Relaxed surfaces of NbO2 (P42/mnm)

Miller indices refer to the conventional cell with roughly a = 4.9 Å, c = 2.9 Å. A slab's termination, or an adsorbate's site, needn't be the most stable one. Unless it was free, the lattice is the bulk crystal's, which may come from another functional.

A (110) slab (10 Nb and 20 O atoms), relaxed in r2SCAN+rVV10:
30
Lattice="2.8936 0 0 0 6.9685 0 0 0 31.6741" pbc="T T F"
O 0 0 7.485
O 1.447 2.072 8.624
O 1.447 4.897 8.624
Nb 1.447 0 8.693
Nb 0 3.484 9.018
O 0 0 10.163
O 0 3.484 10.87
O 1.447 1.489 12.241
O 1.447 5.479 12.241
Nb 0 0 12.31
Nb 1.447 3.484 12.406
O 0 3.484 13.853
O 0 0 14.297
Nb 1.447 0 15.837
O 1.447 2.001 15.837
Nb 0 3.484 15.837
O 1.447 4.968 15.837
O 0 0 17.377
O 0 3.484 17.821
Nb 1.447 3.484 19.268
Nb 0 0 19.365
O 1.447 1.489 19.433
O 1.447 5.479 19.433
O 0 3.484 20.804
O 0 0 21.511
Nb 0 3.484 22.656
Nb 1.447 0 22.981
O 1.447 2.072 23.05
O 1.447 4.897 23.05
O 0 0 24.189

A (100) slab (6 Nb and 12 O atoms), relaxed in r2SCAN+rVV10:
18
Lattice="2.8936 0 0 0 4.9275 0 0 0 29.1897" pbc="T T F"
O 1.447 4.403 7.322
Nb 0 4.848 8.505
O 1.447 1.168 9.22
O 0 3.511 9.816
Nb 1.447 2.372 10.925
O 0 1.22 11.838
O 1.447 3.729 12.322
Nb 0 4.824 13.369
O 1.447 0.998 14.362
O 0 3.462 14.828
Nb 1.447 2.36 15.821
O 0 1.266 16.868
O 1.447 3.684 17.351
Nb 0 4.836 18.265
O 1.447 1.048 19.373
O 0 3.632 19.97
Nb 1.447 2.385 20.685
O 0 1.94 21.868

A (101) slab (10 Nb and 20 O atoms), relaxed in r2SCAN+rVV10 with the first 10 atoms held:
30
Lattice="4.9275 0 0 0 5.7143 0 0 0 26.197" pbc="T T F"
O 1.418 1.708 11.321
O 1.046 4.565 11.321
O 3.882 2.762 12.38
O 3.509 5.619 12.38
Nb 2.464 1.539 13.098
Nb 0 4.396 13.098
O 1.046 0.316 13.817
O 1.418 3.173 13.817
O 3.509 1.37 14.875
O 3.882 4.227 14.875
O 3.565 2.567 7.361
O 3.826 5.424 7.361
Nb 4.724 1.406 8.204
Nb 2.667 4.263 8.204
O 1.369 0.094 8.607
O 1.095 2.952 8.607
O 3.817 1.261 9.971
O 3.575 4.118 9.971
Nb 0.095 2.808 10.455
Nb 2.369 5.665 10.455
Nb 4.833 0.269 15.742
Nb 2.558 3.126 15.742
O 1.111 1.817 16.226
O 1.353 4.674 16.226
O 3.833 0.126 17.59
O 3.558 2.983 17.59
Nb 0.203 1.671 17.993
Nb 2.26 4.528 17.993
O 1.362 0.511 18.836
O 1.101 3.368 18.836

A (210) slab (10 Nb and 20 O atoms), relaxed in r2SCAN+rVV10 with the first 12 atoms held:
30
Lattice="2.8936 0 0 0 11.0182 0 0 0 26.5666" pbc="T T F"
Nb 1.447 1.102 11.163
O 1.447 3.005 11.797
O 0 8.18 11.964
Nb 0 4.407 12.265
O 0 0.634 12.566
O 1.447 5.81 12.732
Nb 1.447 7.713 13.367
O 1.447 9.615 14.001
O 0 3.773 14.168
Nb 0 0 14.468
O 0 7.245 14.769
O 1.447 1.403 14.936
O 1.447 1.425 7.039
O 0 6.009 7.732
Nb 0 2.315 7.944
O 1.447 3.715 8.145
Nb 1.447 5.677 8.888
O 1.447 7.636 9.409
O 0 1.649 9.684
Nb 0 8.845 10.205
O 1.447 10.314 10.196
O 0 5.144 10.277
Nb 1.447 3.268 15.596
O 1.447 5.181 16.395
O 0 10.329 16.422
Nb 0 6.612 16.544
O 0 2.878 16.733
O 1.447 7.712 17.579
Nb 1.447 9.666 17.732
O 0 10.078 18.935
